Relaxed crystal structures

Co2V2O7 (C2/c), relaxed in r2SCAN+U:
{"group": "C2/c", "cell": {"a": 7.631, "b": 8.275, "c": 10.087, "beta": 111.87}, "sites": [["Co", "8f", 0.3292, 0.0807, 0.5277], ["V", "8f", 0.2348, 0.7665, 0.2943], ["O", "4e", 0, 0.8369, 0.25], ["O", "8f", 0.2359, 0.9031, 0.6121], ["O", "8f", 0.3893, 0.9096, 0.3929], ["O", "8f", 0.2277, 0.7667, 0.8623]]}

Co2VO5 (C2/c), relaxed in HSE06:
{"group": "C2/c", "cell": {"a": 7.778, "b": 7.81, "c": 7.109, "beta": 118.76}, "sites": [["Co", "4a", 0, 0, 0], ["Co", "4c", 0.25, 0.25, 0], ["V", "4e", 0, 0.385, 0.25], ["O", "4e", 0, 0.9177, 0.25], ["O", "8f", 0.0314, 0.2551, 0.0784], ["O", "8f", 0.2009, 0.4879, 0.8719]]}
